Relaxed structures: I41md NbP(001) on Pnma IrGe(101)

8 cells of NbP(001) on 3 of IrGe(101), with [110] along [1-1-1]; the film is strained by +4.5% and −4.1% in the plane and +0.1% along its normal. The learned potential PET-MAD placed the film on the substrate, for up to three pairs of terminations. DFT then relaxed up to 6 Å on each side of the interface, with the rest of the substrate held and the rest of the film rigid, and the same atoms of each slab alone.

The interface (36 Ge, 36 Ir, 40 Nb and 40 P atoms), relaxed in r2SCAN+rVV10:
152
Lattice="3.5508 8.3684 0 -10.6524 0 0 0 0 40.32" pbc="T T F"
Ge -6.224 4.125 7.436
Ge -2.673 4.125 7.436
Ge 0.878 4.125 7.436
Ge -9.77 0.563 7.968
Ge -6.219 0.563 7.968
Ge -2.669 0.563 7.968
Ir -7.997 2.366 8.131
Ir -4.447 2.366 8.131
Ir -0.896 2.366 8.131
Ir -6.216 6.476 8.283
Ir -2.666 6.476 8.283
Ir 0.885 6.476 8.283
Ir -7.993 -0.001 9.777
Ir -4.442 -0.001 9.777
Ir -0.891 -0.001 9.777
Ir -6.216 4.107 9.881
Ir -2.665 4.107 9.881
Ir 0.886 4.107 9.881
Ge -7.991 5.872 9.877
Ge -4.44 5.872 9.877
Ge -0.889 5.872 9.877
Ge -7.989 2.381 10.574
Ge -4.438 2.381 10.574
Ge -0.887 2.381 10.574
Ge -9.767 0.283 11.501
Ge -6.217 0.283 11.501
Ge -2.666 0.283 11.501
Ge -6.212 5.189 12.157
Ge -2.662 5.189 12.157
Ge 0.889 5.189 12.157
Ir -4.437 6.907 12.233
Ir -0.887 6.907 12.233
Ir 2.664 6.907 12.233
Ir -6.212 2.697 12.281
Ir -2.662 2.697 12.281
Ir 0.889 2.697 12.281
Ir -0.902 4.652 13.944
Ir -9.758 0.449 14.03
Ir -6.186 0.479 14.003
Ir -2.694 0.466 13.984
Ge -7.99 2.17 14.019
Ir -7.97 4.688 14.029
Ir -4.479 4.735 13.98
Ge -4.448 2.24 14.051
Ge -0.881 2.169 14.072
Ge -0.864 7.077 14.664
Ge 2.608 7.135 14.69
Ge -4.419 7.142 14.764
Ge -2.65 5.035 15.645
Ge 0.839 5.007 15.659
Ge -6.221 4.914 15.807
Ge -2.656 1.518 16.275
Ge -6.236 1.615 16.308
Ir -8.194 3.146 16.335
Ir -4.374 3.305 16.339
Ir -0.858 3.212 16.369
Ir -2.534 7.456 16.436
Ge -9.838 1.4 16.546
Ir -6.296 7.353 16.466
Ir 0.819 7.401 16.453
Ir -4.449 1.048 18.092
Ge 2.585 6.846 18.076
Ge -4.307 7.249 18.066
Ir -1.19 0.974 18.238
Ir -2.685 5.18 18.204
Ir 0.718 5.107 18.252
Ge -0.939 7.006 18.349
Ir -7.353 1.236 18.64
Ge -7.923 3.779 18.603
Ir -5.924 5.482 18.554
Ge -4.517 3.356 18.736
Ge -1.097 3.403 18.778
Nb -5.482 0.486 20.502
Nb -2.405 1.459 20.526
Nb 0.887 2.495 20.478
Nb -0.65 5.619 20.632
Nb 2.603 6.595 20.596
Nb -5.013 7.791 20.615
Nb -6.656 3.547 20.778
Nb -3.672 4.646 20.761
P -0.124 0.433 21.464
P 0.358 7.7 21.476
P -7.669 1.474 21.564
P -4.516 2.475 21.619
P -1.452 3.49 21.579
P 1.675 4.558 21.578
P -5.869 5.707 21.6
P -2.809 6.792 21.559
Nb -1.208 7.231 23.448
Nb 1.88 8.269 23.411
Nb -9.228 0.946 23.454
Nb -6.107 1.99 23.502
Nb -2.986 3.037 23.505
Nb 0.112 4.07 23.468
Nb -7.431 5.114 23.487
Nb -4.327 6.196 23.503
P -3.88 0.935 24.434
P -0.785 1.976 24.43
P -8.331 3.028 24.444
P -5.209 4.087 24.448
P -2.095 5.146 24.432
P 1.006 6.179 24.419
P -6.558 7.228 24.431
P -3.44 8.279 24.444
Nb -0.113 0.423 26.315
Nb -7.658 1.469 26.315
Nb -4.551 2.515 26.315
Nb -1.444 3.561 26.315
Nb 1.662 4.608 26.315
Nb -5.883 5.654 26.315
Nb -2.776 6.7 26.315
Nb 0.331 7.746 26.315
P -5.438 0.422 27.274
P -2.331 1.469 27.274
P 0.776 2.514 27.274
P -6.769 3.561 27.274
P -3.662 4.607 27.274
P -0.555 5.653 27.274
P 2.552 6.699 27.274
P -4.994 7.745 27.274
Nb -3.881 0.94 29.168
Nb -0.775 1.986 29.168
Nb -8.32 3.032 29.168
Nb -5.213 4.078 29.168
Nb -2.106 5.124 29.168
Nb 1.001 6.17 29.168
Nb -6.545 7.216 29.168
Nb -3.438 8.262 29.168
P -9.206 0.94 30.139
P -6.099 1.986 30.139
P -2.992 3.032 30.139
P 0.115 4.078 30.139
P -7.431 5.124 30.139
P -4.324 6.17 30.139
P -1.217 7.216 30.139
P 1.89 8.262 30.139
Nb -5.432 0.417 32.053
Nb -2.325 1.462 32.053
Nb 0.782 2.509 32.053
Nb -6.764 3.555 32.053
Nb -3.657 4.601 32.053
Nb -0.55 5.647 32.053
Nb 2.557 6.693 32.053
Nb -4.988 7.739 32.053
P -0.108 0.416 32.968
P -7.653 1.462 32.968
P -4.546 2.508 32.968
P -1.439 3.554 32.968
P 1.668 4.6 32.968
P -5.878 5.646 32.968
P -2.771 6.692 32.968
P 0.336 7.738 32.968

The strained slab of I41md NbP(001) alone (40 Nb and 40 P atoms), relaxed in r2SCAN+rVV10:
80
Lattice="3.5508 8.3684 0 -10.6524 0 0 0 0 25.6" pbc="T T F"
Nb -5.454 0.504 6.625
Nb -2.346 1.55 6.624
Nb 0.761 2.596 6.624
Nb -6.784 3.641 6.624
Nb -3.677 4.687 6.625
Nb -0.569 5.733 6.625
Nb 2.536 6.779 6.625
Nb -5.009 7.826 6.625
P -0.127 0.504 7.446
P -7.673 1.55 7.446
P -4.565 2.595 7.447
P -1.458 3.641 7.447
P 1.649 4.687 7.446
P -5.896 5.733 7.446
P -2.79 6.779 7.445
P 0.317 7.826 7.446
Nb -9.226 1.026 9.369
Nb -6.119 2.072 9.369
Nb -3.012 3.118 9.369
Nb 0.096 4.164 9.369
Nb -7.45 5.21 9.369
Nb -4.343 6.256 9.368
Nb -1.236 7.302 9.368
Nb 1.871 8.348 9.368
P -3.9 1.026 10.338
P -0.792 2.072 10.338
P -8.338 3.118 10.338
P -5.231 4.164 10.338
P -2.124 5.21 10.338
P 0.983 6.256 10.338
P -6.562 7.302 10.338
P -3.456 8.348 10.338
Nb -0.127 0.503 12.22
Nb -7.672 1.549 12.22
Nb -4.565 2.595 12.22
Nb -1.458 3.641 12.22
Nb 1.649 4.687 12.22
Nb -5.897 5.733 12.22
Nb -2.79 6.779 12.22
Nb 0.317 7.825 12.22
P -5.452 0.502 13.179
P -2.345 1.548 13.179
P 0.762 2.594 13.179
P -6.783 3.64 13.179
P -3.676 4.686 13.179
P -0.569 5.732 13.179
P 2.538 6.778 13.179
P -5.008 7.824 13.179
Nb -3.895 1.019 15.073
Nb -0.788 2.065 15.073
Nb -8.334 3.111 15.073
Nb -5.227 4.157 15.073
Nb -2.12 5.204 15.073
Nb 0.987 6.25 15.073
Nb -6.558 7.296 15.073
Nb -3.451 8.342 15.073
P -9.22 1.019 16.044
P -6.113 2.065 16.044
P -3.006 3.111 16.044
P 0.101 4.157 16.044
P -7.444 5.203 16.044
P -4.338 6.249 16.044
P -1.231 7.295 16.044
P 1.876 8.341 16.044
Nb -5.446 0.496 17.958
Nb -2.339 1.542 17.958
Nb 0.768 2.588 17.958
Nb -6.777 3.634 17.958
Nb -3.67 4.68 17.958
Nb -0.563 5.726 17.958
Nb 2.544 6.772 17.958
Nb -5.002 7.819 17.958
P -0.121 0.495 18.873
P -7.667 1.542 18.873
P -4.56 2.588 18.873
P -1.453 3.634 18.873
P 1.654 4.68 18.873
P -5.891 5.726 18.873
P -2.784 6.772 18.873
P 0.323 7.818 18.873
